Relaxed structures from a DFT study of these cases:
- an O vacancy with added 2 H near the interface of orthorhombic Hf0.5Zr0.5O2(100) on amorphous SiO2
- an O vacancy near the interface of orthorhombic Hf0.5Zr0.5O2(100) on amorphous SiO2

They can include metastable forms and reference structures, such as a clean host or a free molecule. Learned potentials proposed many of the starting structures, and made any amorphous part.

A periodic cell (H2Hf25O173Si37Zr25, charge +2), relaxed in r2SCAN:
262
Lattice="11.3069 0 0 0.0483 11.343 0 0 0 25.8547" pbc="T T T"
O 11.18 10.267 0.046
O 6.738 1.044 0.141
O 2.866 5.992 0.14
O 4.942 7.644 0.21
O 7.262 8.832 0.249
O 9.307 1.85 0.271
O 0.34 6.758 0.294
O 4.881 4.096 0.401
O 2.447 10.903 0.389
Zr 9.113 4.092 0.928
Hf 1.089 4.956 0.931
Zr 2.429 1.829 0.956
Hf 3.546 9.255 1.007
Zr 11.285 8.583 1.168
Hf 5.924 2.754 1.342
Zr 4.638 5.827 1.267
Zr 6.826 10.681 1.268
Hf 10.463 0.596 1.441
Hf 8.228 7.38 1.373
O 8.796 10.727 1.75
O 4.256 1.588 1.795
O 10.916 3.673 1.839
O 6.589 6.183 1.846
O 1.853 8.436 1.876
O 7.69 3.309 2.423
O 5.309 10.092 2.411
O 0.928 1.083 2.496
O 2.031 3.399 2.459
O 9.901 7.916 2.54
O 8.894 5.594 2.581
O 4.161 7.913 2.64
O 6.497 1.014 2.744
O 3.211 5.58 2.656
O 11.038 10.22 2.7
O 0.699 6.124 2.937
O 5.29 4.009 3.011
O 7.478 8.667 2.959
O 9.788 1.607 3.128
O 3 10.737 3.089
Zr 4.594 0.511 3.619
Zr 0.265 2.843 3.617
Zr 7.053 5.106 3.627
Zr 2.419 7.328 3.597
Zr 9.26 9.69 3.705
Hf 5.638 8.6 3.94
Hf 7.952 1.803 4.014
Hf 3.429 4.073 4.01
Hf 10.3 6.296 3.996
Hf 1.243 10.885 4.001
O 3.487 1.983 4.5
O 10.332 4.231 4.53
O 5.819 6.533 4.464
O 1.239 8.789 4.509
O 8.089 11.093 4.538
O 9.576 8.086 5.044
O 5.06 10.34 5.045
O 0.499 1.292 5.104
O 7.305 3.548 5.064
O 2.753 5.813 5.124
O 8.461 5.826 5.217
O 6.174 1.292 5.342
O 1.673 3.56 5.25
O 3.938 8.092 5.255
O 10.705 10.385 5.309
O 4.694 4.256 5.721
O 0.168 6.51 5.732
O 6.962 8.816 5.671
O 9.164 1.999 5.796
O 2.44 11.086 5.774
Zr 4.587 6.352 6.247
Zr 2.299 1.808 6.303
Zr 9.117 4.076 6.276
Zr 0.081 8.627 6.265
Zr 6.861 10.884 6.279
Hf 5.872 2.882 6.641
Hf 8.123 7.431 6.557
Hf 3.639 9.682 6.604
Hf 10.378 0.627 6.65
Hf 1.367 5.141 6.65
O 6.433 6.246 7.113
O 1.935 8.519 7.125
O 4.133 1.763 7.219
O 10.947 3.979 7.209
O 8.692 10.836 7.2
O 9.883 7.965 7.633
O 7.631 3.442 7.733
O 3.164 5.653 7.699
O 5.386 10.249 7.665
O 0.828 1.148 7.753
O 8.783 5.69 7.84
O 1.992 3.402 7.95
O 4.292 7.988 7.866
O 11.065 10.226 7.897
O 6.533 1.155 7.987
O 7.515 8.579 8.324
O 5.272 3.962 8.426
O 0.763 6.285 8.371
O 3.027 10.812 8.42
O 9.764 1.763 8.492
Zr 4.731 0.63 8.94
Zr 6.955 5.255 8.907
Zr 2.527 7.46 8.854
Zr 9.231 9.727 8.881
Zr 0.162 2.891 8.973
Hf 10.194 6.41 9.142
Hf 7.887 1.99 9.334
Hf 3.461 4.08 9.277
Hf 5.709 8.72 9.275
Hf 1.201 10.901 9.266
O 5.689 6.627 9.694
O 1.279 8.829 9.685
O 10.331 4.378 9.858
O 3.515 1.96 10.015
O 8.328 11.32 10.003
O 2.745 5.837 10.238
O 9.635 8.127 10.208
O 5.14 10.463 10.255
O 0.496 1.279 10.447
O 7.295 3.761 10.427
O 8.415 6.025 10.431
O 10.728 10.346 10.458
O 6.168 1.495 10.627
O 1.655 3.553 10.59
O 3.887 8.211 10.59
O 7.035 8.987 10.924
O 11.322 6.533 11.049
O 4.647 4.318 11.052
O 9.086 2.271 11.187
O 2.319 10.933 11.205
Zr 0.161 8.566 11.388
Hf 9.76 0.442 11.547
Zr 2.27 1.655 11.544
Zr 9.047 4.357 11.533
Zr 4.501 6.427 11.455
Hf 1.307 5.205 11.699
Zr 6.638 11.006 11.695
Hf 8.264 7.686 11.863
Hf 5.949 3.115 12.115
O 6.425 6.47 12.176
O 1.786 8.296 12.387
Hf 3.358 9.512 12.355
O 10.889 3.931 12.486
O 8.337 11.101 12.607
O 2.918 5.93 12.787
O 9.864 8.8 12.756
O 8.869 5.965 13.049
O 3.456 1.155 13.074
O 5.108 10.483 13.115
O 6.064 1.349 13.154
O 7.51 3.945 13.219
O 4.617 7.779 13.232
O 1.879 3.386 13.348
O 10.812 11.188 13.282
O 7.299 8.396 13.541
O 4.592 3.558 13.574
Si 6.131 7.324 13.599
Si 4.782 0.598 13.846
O 0.781 5.594 13.797
H 11.168 1.162 13.906
Si 0.303 3.844 13.944
Si 10.258 9.804 14.026
Si 7.869 5.271 14.177
O 2.739 9.926 14.226
Si 2.26 6.155 14.3
O 11.262 2.072 14.398
Si 3.231 3.574 14.396
O 6.539 6.124 14.645
O 0.241 9.064 14.65
O 2.268 7.494 15.134
H 11.04 4.131 15.228
O 2.957 4.985 15.159
Si 1.777 9.05 15.169
O 9.136 9.826 15.19
O 4.788 0.734 15.465
O 2.927 2.444 15.506
O 8.731 5.031 15.517
Si 11.08 1.738 16.047
O 0.29 0.231 16.055
O 9.506 1.802 16.361
Si 4.138 1.9 16.43
O 9.446 7.441 16.361
O 5.105 3.205 16.601
Si 9.133 9.024 16.621
O 1.686 9.52 16.733
Si 9.402 5.875 16.757
O 0.568 2.786 16.981
O 10.844 5.193 17.081
Si 0.472 10.468 17.248
O 7.535 3.111 17.401
O 7.706 9.173 17.409
O 10.373 9.67 17.459
Si 8.797 2.214 17.769
Si 6.075 3.606 17.84
O 3.665 1.453 17.913
Si 11.183 3.881 17.995
O 8.642 5.644 18.139
O 6.117 5.18 18.237
O 8.368 0.881 18.548
O 0.701 0.038 18.554
O 9.879 3.108 18.586
Si 7.041 8.952 18.902
O 5.601 2.719 19.102
Si 7.359 5.861 19.074
O 0.823 4.292 19.214
O 5.428 9.046 19.178
O 7.342 7.437 19.348
Si 4.268 1.848 19.392
O 1.303 6.869 19.647
O 7.73 10.047 19.869
Si 8.489 0.094 19.957
O 0.596 9.35 20.014
Si 0.305 10.922 20.05
O 4.689 0.501 20.145
Si 1.214 5.396 20.317
O 10.061 11.148 20.309
O 3.325 2.661 20.442
O 3.085 8.696 20.445
O 7.52 5.096 20.481
Si 1.552 8.195 20.552
Si 4.689 8.771 20.617
O 2.668 5.102 20.928
O 7.943 1.049 21.116
O 1.052 0.404 21.161
O 5.118 4.379 21.225
O 5.213 7.417 21.342
Si 3.608 3.921 21.459
O 0.2 5.456 21.592
Si 4.712 0.135 21.73
Si 6.614 4.638 21.741
O 5.084 9.908 21.706
O 1.026 7.894 22.059
O 7.231 3.285 22.339
O 3.306 0.396 22.427
Si 7.256 1.683 22.403
O 5.784 1.036 22.536
Si 1.734 0.633 22.59
Si 0.439 6.552 22.777
O 6.516 5.783 22.883
Si 5.471 7.021 22.892
O 3.406 3.686 23.057
O 1.433 2.118 23.168
O 4.085 6.679 23.64
O 10.392 6.692 23.646
O 8.116 1.361 23.75
O 6.17 8.232 23.736
O 1.242 10.907 23.694
O 1.605 6.168 23.823
Si 2.54 2.846 24.141
Si 2.806 6.915 24.631
O 3.338 1.732 24.99
O 2.636 8.446 25.146
Si 10.19 6.413 25.244
Si 5.884 8.675 25.239
Si 7.938 1.871 25.251
Si 1.139 11.09 25.275
O 1.881 3.569 25.498
O 10.688 4.765 25.52
O 7.446 3.374 25.624
O 5.203 10.094 25.633
O 0.601 1.216 25.809
O 8.642 5.873 25.811
O 9.684 7.963 25.828

A periodic cell (H2Hf25O173Si37Zr25, charge +2), relaxed in r2SCAN:
262
Lattice="11.3069 0 0 0.0483 11.343 0 0 0 25.8547" pbc="T T T"
O 2.87 5.98 0.129
O 11.19 10.256 0.055
O 6.745 1.034 0.156
O 4.954 7.635 0.209
O 7.276 8.825 0.248
O 9.317 1.841 0.276
O 0.353 6.751 0.281
O 4.889 4.085 0.403
O 2.458 10.894 0.384
Zr 9.121 4.082 0.929
Hf 1.097 4.949 0.93
Zr 2.438 1.824 0.952
Hf 3.558 9.243 0.993
Zr 11.294 8.57 1.171
Hf 5.935 2.747 1.348
Zr 4.646 5.818 1.263
Zr 6.837 10.668 1.276
Hf 10.474 0.59 1.448
Hf 8.237 7.372 1.373
O 4.264 1.583 1.796
O 10.924 3.67 1.843
O 6.597 6.178 1.845
O 8.807 10.726 1.757
O 1.865 8.432 1.869
O 7.7 3.304 2.427
O 5.311 10.093 2.41
O 0.939 1.08 2.501
O 2.042 3.396 2.458
O 9.906 7.913 2.54
O 8.904 5.59 2.582
O 4.172 7.912 2.638
O 3.219 5.579 2.652
O 11.048 10.215 2.709
O 6.506 1.011 2.757
O 0.708 6.129 2.93
O 5.301 4.007 3.012
O 7.485 8.674 2.954
O 9.8 1.605 3.134
O 3.007 10.742 3.104
Zr 4.599 0.511 3.623
Zr 0.278 2.842 3.621
Zr 7.064 5.105 3.629
Zr 2.431 7.331 3.595
Zr 9.27 9.69 3.71
Hf 5.647 8.604 3.94
Hf 7.965 1.802 4.023
Hf 3.442 4.075 4.011
Hf 10.311 6.296 3.997
Hf 1.25 10.888 4.011
O 3.505 1.988 4.508
O 10.348 4.233 4.534
O 5.833 6.538 4.462
O 1.251 8.791 4.508
O 8.107 11.094 4.55
O 9.59 8.087 5.044
O 0.513 1.297 5.118
O 7.32 3.55 5.068
O 2.77 5.818 5.122
O 5.076 10.346 5.053
O 8.476 5.828 5.216
O 1.689 3.563 5.252
O 3.95 8.1 5.254
O 10.72 10.387 5.327
O 6.199 1.293 5.362
O 4.709 4.26 5.722
O 0.185 6.516 5.726
O 6.977 8.822 5.669
O 9.182 2.002 5.806
O 2.453 11.093 5.785
Zr 4.604 6.36 6.246
Zr 2.317 1.815 6.313
Zr 9.133 4.079 6.28
Zr 0.1 8.628 6.27
Zr 6.881 10.885 6.289
Hf 1.387 5.148 6.65
Hf 8.139 7.434 6.557
Hf 3.657 9.692 6.609
Hf 10.395 0.636 6.67
Hf 5.882 2.888 6.651
O 6.449 6.25 7.108
O 1.955 8.534 7.123
O 4.153 1.76 7.226
O 10.965 3.993 7.217
O 8.705 10.854 7.223
O 9.9 7.973 7.633
O 7.646 3.447 7.737
O 3.182 5.667 7.701
O 5.403 10.262 7.681
O 0.85 1.158 7.775
O 8.795 5.696 7.837
O 4.318 7.999 7.86
O 11.075 10.238 7.924
O 6.552 1.165 8.017
O 2.013 3.416 7.955
O 7.535 8.596 8.315
O 5.282 3.976 8.429
O 0.785 6.301 8.355
O 3.048 10.817 8.438
O 9.786 1.781 8.504
Zr 6.967 5.26 8.906
Zr 2.554 7.469 8.852
Zr 9.248 9.727 8.895
Zr 4.752 0.64 8.96
Zr 0.186 2.914 8.988
Hf 10.221 6.406 9.132
Hf 7.909 2.013 9.345
Hf 3.468 4.108 9.296
Hf 5.726 8.744 9.276
Hf 1.223 10.913 9.283
O 5.728 6.655 9.688
O 1.3 8.84 9.677
O 10.323 4.375 9.853
O 8.348 0.011 10.045
O 3.541 1.987 10.015
O 9.658 8.126 10.2
O 2.771 5.869 10.25
O 5.176 10.486 10.291
O 7.315 3.769 10.432
O 8.433 6.025 10.427
O 0.501 1.298 10.485
O 10.757 10.341 10.507
O 1.672 3.585 10.609
O 3.918 8.246 10.568
O 6.208 1.496 10.658
O 7.093 9.027 10.901
O 0.049 6.532 11
O 4.678 4.335 11.051
O 9.113 2.289 11.21
O 2.336 10.963 11.203
Zr 4.521 6.458 11.447
Zr 0.204 8.542 11.378
Zr 2.295 1.704 11.541
Zr 9.069 4.37 11.544
Hf 9.792 0.472 11.55
Zr 6.692 11.015 11.73
Hf 1.339 5.261 11.787
Hf 8.269 7.662 11.825
Hf 5.956 3.129 12.129
O 6.443 6.483 12.173
Hf 3.389 9.553 12.341
O 1.848 8.295 12.352
O 10.918 3.99 12.513
O 8.423 11.113 12.645
O 3.052 5.895 12.814
O 9.898 8.642 12.776
O 3.488 1.169 13.056
O 8.873 5.966 13.053
O 5.136 10.503 13.135
O 6.104 1.36 13.179
O 7.508 3.958 13.223
O 4.655 7.84 13.2
O 1.892 3.399 13.329
O 10.907 10.889 13.319
O 7.322 8.43 13.501
O 4.597 3.558 13.596
Si 6.156 7.36 13.586
O 0.839 5.905 13.699
H 0.144 0.045 13.909
Si 4.806 0.624 13.851
Si 0.292 3.602 13.938
Si 10.274 9.504 14.102
Si 7.874 5.28 14.181
O 2.668 9.984 14.187
O 11.174 2.067 14.349
Si 2.311 6.222 14.288
Si 3.228 3.61 14.409
O 6.565 6.169 14.645
O 0.284 8.863 14.742
H 0.084 4.324 15.159
O 2.915 5.003 15.169
O 2.498 7.543 15.159
Si 1.85 9.029 15.193
O 9.142 9.665 15.219
O 4.78 0.744 15.469
O 2.92 2.459 15.502
O 8.725 4.991 15.52
Si 11.017 1.684 15.95
O 0.249 0.165 15.969
O 9.456 1.703 16.341
Si 4.12 1.906 16.434
O 9.471 7.36 16.442
O 5.092 3.203 16.625
Si 9.155 8.934 16.692
O 1.735 9.553 16.738
Si 9.409 5.784 16.787
O 0.522 2.683 16.936
O 10.841 5.087 17.081
Si 0.48 10.463 17.223
O 7.525 3.04 17.415
O 7.732 9.117 17.464
O 10.408 9.624 17.467
Si 8.78 2.121 17.762
O 3.646 1.44 17.912
Si 6.078 3.562 17.863
Si 11.178 3.766 17.982
O 8.656 5.548 18.173
O 6.132 5.131 18.275
O 0.667 0.064 18.515
O 8.351 0.792 18.553
O 9.874 3 18.581
Si 7.058 8.886 18.951
O 5.599 2.666 19.119
Si 7.382 5.796 19.112
O 0.807 4.195 19.209
O 5.442 8.966 19.191
Si 4.256 1.807 19.395
O 7.385 7.373 19.384
O 1.24 6.8 19.608
O 0.671 9.338 19.922
O 7.723 9.989 19.925
Si 8.498 0.032 19.975
Si 0.321 10.897 20.014
O 4.663 0.447 20.137
Si 1.188 5.328 20.292
O 10.073 11.065 20.302
O 3.091 8.549 20.418
O 3.324 2.622 20.451
O 7.535 5.034 20.52
Si 1.534 8.128 20.497
Si 4.683 8.684 20.617
O 2.659 5.07 20.887
O 1.059 0.366 21.143
O 7.985 1.012 21.13
O 5.109 4.359 21.228
Si 3.598 3.9 21.447
O 5.251 7.355 21.352
O 0.2 5.398 21.589
Si 4.695 0.074 21.72
O 5.024 9.84 21.702
Si 6.604 4.585 21.766
O 0.962 7.867 21.996
O 3.303 0.376 22.431
Si 7.258 1.618 22.41
O 7.189 3.218 22.36
O 5.802 0.934 22.521
Si 1.728 0.609 22.58
Si 0.427 6.524 22.752
O 6.519 5.724 22.916
Si 5.492 6.977 22.909
O 3.383 3.681 23.047
O 1.426 2.094 23.156
O 4.097 6.659 23.646
O 10.388 6.663 23.637
O 6.194 8.197 23.739
O 1.235 10.891 23.692
O 8.117 1.318 23.764
O 1.611 6.182 23.791
Si 2.527 2.831 24.131
Si 2.809 6.905 24.621
O 3.335 1.725 24.982
O 2.65 8.436 25.136
Si 10.197 6.401 25.238
Si 5.9 8.661 25.235
Si 7.945 1.854 25.258
Si 1.146 11.079 25.275
O 1.876 3.559 25.49
O 10.695 4.755 25.522
O 7.455 3.36 25.624
O 5.218 10.081 25.625
O 0.609 1.205 25.812
O 8.649 5.864 25.811
O 9.694 7.951 25.825

A periodic cell (H2Hf25O173Si37Zr25, charge +3, net moment 1 μB), relaxed in r2SCAN:
262
Lattice="11.3069 0 0 0.0483 11.343 0 0 0 25.8547" pbc="T T T"
O 11.173 10.267 0.041
O 2.854 5.996 0.124
O 6.724 1.048 0.161
O 4.938 7.648 0.202
O 9.3 1.854 0.284
O 0.333 6.755 0.283
O 7.259 8.827 0.25
O 4.864 4.086 0.407
O 2.439 10.905 0.368
Zr 2.43 1.825 0.933
Zr 9.113 4.089 0.918
Hf 1.083 4.952 0.909
Hf 3.544 9.263 0.993
Zr 4.632 5.832 1.243
Zr 11.285 8.58 1.155
Hf 5.917 2.752 1.345
Zr 6.827 10.675 1.26
Hf 10.465 0.591 1.43
Hf 8.226 7.375 1.367
O 4.253 1.575 1.788
O 10.916 3.672 1.83
O 6.583 6.174 1.843
O 8.797 10.72 1.75
O 1.854 8.432 1.867
O 7.693 3.303 2.425
O 5.315 10.085 2.405
O 0.932 1.075 2.483
O 2.035 3.393 2.451
O 9.906 7.908 2.533
O 3.224 5.575 2.647
O 8.896 5.588 2.574
O 4.165 7.909 2.63
O 11.041 10.211 2.693
O 6.497 1.006 2.751
O 0.706 6.117 2.929
O 5.296 3.987 3.023
O 7.483 8.656 2.962
O 9.794 1.601 3.125
O 3.004 10.722 3.073
Zr 4.594 0.501 3.603
Zr 0.271 2.834 3.599
Zr 7.056 5.095 3.613
Zr 2.422 7.321 3.575
Zr 9.265 9.681 3.69
Hf 5.64 8.591 3.925
Hf 7.957 1.798 4.003
Hf 3.432 4.063 3.992
Hf 10.305 6.287 3.979
Hf 1.247 10.877 3.984
O 3.493 1.972 4.492
O 10.338 4.224 4.524
O 5.823 6.524 4.464
O 1.245 8.778 4.502
O 8.104 11.086 4.541
O 9.585 8.075 5.037
O 5.071 10.332 5.04
O 0.508 1.279 5.087
O 7.312 3.541 5.064
O 2.762 5.805 5.117
O 1.68 3.549 5.243
O 8.464 5.818 5.207
O 3.943 8.085 5.247
O 6.19 1.283 5.347
O 10.712 10.371 5.305
O 4.696 4.245 5.722
O 0.174 6.499 5.727
O 6.969 8.806 5.669
O 9.172 1.993 5.792
O 2.452 11.072 5.762
Zr 4.597 6.342 6.224
Zr 0.092 8.61 6.245
Zr 2.314 1.794 6.282
Zr 9.126 4.069 6.257
Zr 6.876 10.871 6.261
Hf 8.135 7.419 6.538
Hf 10.381 0.617 6.626
Hf 5.878 2.875 6.628
Hf 1.379 5.128 6.629
Hf 3.656 9.674 6.586
O 6.439 6.236 7.112
O 1.947 8.518 7.122
O 4.155 1.74 7.204
O 10.959 3.975 7.198
O 8.695 10.824 7.212
O 9.891 7.954 7.627
O 0.831 1.132 7.713
O 7.637 3.438 7.734
O 3.175 5.646 7.7
O 5.406 10.238 7.668
O 8.791 5.68 7.826
O 2.008 3.39 7.945
O 4.311 7.982 7.858
O 11.059 10.209 7.896
O 6.558 1.149 8.002
O 7.527 8.562 8.323
O 5.279 3.96 8.429
O 0.78 6.272 8.363
O 3.051 10.806 8.412
O 9.772 1.763 8.481
Zr 2.549 7.44 8.827
Zr 4.76 0.615 8.921
Zr 0.17 2.886 8.944
Zr 6.956 5.247 8.882
Zr 9.233 9.703 8.873
Hf 10.212 6.386 9.114
Hf 1.21 10.873 9.207
Hf 7.906 1.996 9.324
Hf 3.467 4.08 9.267
Hf 5.718 8.721 9.265
O 5.693 6.623 9.701
O 1.297 8.799 9.666
O 10.311 4.36 9.835
O 3.564 1.983 9.958
O 8.396 11.342 10.03
O 9.663 8.103 10.199
O 0.545 1.239 10.349
O 2.749 5.837 10.263
O 5.174 10.466 10.278
O 7.31 3.747 10.433
O 8.412 6.019 10.412
O 10.764 10.319 10.491
O 1.647 3.555 10.603
O 3.907 8.211 10.59
O 6.216 1.479 10.659
O 7.09 9.012 10.896
O 0.028 6.492 11.049
O 4.65 4.312 11.07
O 9.161 2.283 11.209
O 2.348 10.899 11.169
Zr 0.201 8.531 11.35
Hf 9.799 0.448 11.522
Zr 2.322 1.597 11.461
Zr 9.042 4.369 11.508
Zr 4.517 6.418 11.451
Hf 1.346 5.215 11.736
Zr 6.687 11 11.717
Hf 8.264 7.659 11.816
Hf 5.951 3.105 12.13
O 6.444 6.467 12.168
Hf 3.387 9.509 12.322
O 1.814 8.287 12.383
O 10.936 4.032 12.495
O 8.434 11.087 12.62
O 2.933 5.915 12.847
O 9.908 8.639 12.778
O 3.487 1.165 13.028
O 8.895 5.957 13.047
O 5.119 10.478 13.119
O 6.092 1.338 13.181
O 7.514 3.946 13.203
O 4.635 7.776 13.226
Si 0.39 2.89 13.312
O 1.953 3.438 13.288
O 10.887 10.936 13.366
O 7.312 8.414 13.495
O 4.615 3.58 13.619
Si 6.157 7.333 13.588
Si 4.787 0.598 13.843
O 0.798 5.962 13.87
H 0.254 11.317 13.957
Si 10.258 9.521 14.098
Si 7.883 5.26 14.168
O 2.662 9.998 14.17
H 11.296 6.272 14.289
Si 3.251 3.615 14.434
Si 2.363 6.256 14.367
O 11.038 2.404 14.637
O 6.572 6.141 14.638
O 0.279 8.875 14.743
O 2.938 5.01 15.199
O 2.502 7.58 15.216
Si 1.848 9.073 15.199
O 9.122 9.663 15.208
O 4.743 0.728 15.459
O 2.893 2.452 15.489
O 8.745 4.996 15.5
O 0.3 0.248 15.959
Si 11.027 1.747 16.133
Si 4.097 1.892 16.432
O 9.506 7.365 16.415
O 9.475 1.652 16.505
O 5.068 3.196 16.598
Si 9.157 8.94 16.686
O 1.737 9.606 16.732
Si 9.401 5.788 16.78
O 10.832 5.072 17.039
O 0.558 2.703 17.111
Si 0.48 10.513 17.213
O 7.508 3.075 17.399
O 10.413 9.663 17.426
O 7.742 9.104 17.465
Si 6.049 3.581 17.838
O 3.625 1.44 17.91
Si 8.737 2.167 17.857
Si 11.147 3.824 18.057
O 6.109 5.153 18.238
O 8.64 5.58 18.157
O 0.644 0.112 18.504
O 8.243 0.867 18.646
O 9.823 3.081 18.65
Si 7.048 8.89 18.952
O 5.569 2.695 19.095
Si 7.355 5.803 19.095
O 5.434 8.999 19.188
O 0.773 4.288 19.257
Si 4.234 1.831 19.394
O 7.351 7.375 19.382
O 1.274 6.869 19.634
O 0.662 9.388 19.912
O 7.731 9.974 19.928
Si 8.46 0.037 20.015
Si 0.3 10.943 20.007
O 4.657 0.485 20.147
Si 1.195 5.406 20.329
O 10.052 11.104 20.275
O 3.296 2.656 20.437
O 7.516 5.026 20.49
Si 1.538 8.203 20.522
O 3.088 8.649 20.452
Si 4.686 8.737 20.628
O 2.659 5.111 20.915
O 1.03 0.421 21.13
O 7.953 0.96 21.207
O 5.105 4.358 21.22
O 5.226 7.39 21.349
Si 3.588 3.921 21.447
O 0.187 5.477 21.602
Si 4.684 0.111 21.731
O 5.069 9.887 21.707
Si 6.599 4.595 21.753
O 0.952 7.944 22.017
O 3.272 0.368 22.418
Si 7.226 1.639 22.442
O 7.202 3.239 22.356
Si 1.705 0.631 22.569
O 5.747 1.008 22.552
Si 0.412 6.597 22.764
O 6.512 5.746 22.89
Si 5.481 6.996 22.899
O 3.383 3.694 23.046
O 1.417 2.115 23.151
O 4.091 6.673 23.647
O 10.37 6.712 23.643
O 6.187 8.209 23.735
O 1.203 10.908 23.674
O 8.094 1.33 23.785
O 1.596 6.226 23.793
Si 2.523 2.843 24.122
Si 2.804 6.929 24.619
O 3.327 1.732 24.97
O 2.639 8.458 25.139
Si 10.179 6.415 25.234
Si 5.887 8.671 25.229
Si 7.927 1.869 25.27
Si 1.127 11.091 25.256
O 1.87 3.567 25.481
O 10.68 4.765 25.506
O 7.436 3.375 25.631
O 5.209 10.094 25.622
O 0.592 1.216 25.799
O 8.635 5.872 25.805
O 9.677 7.964 25.828
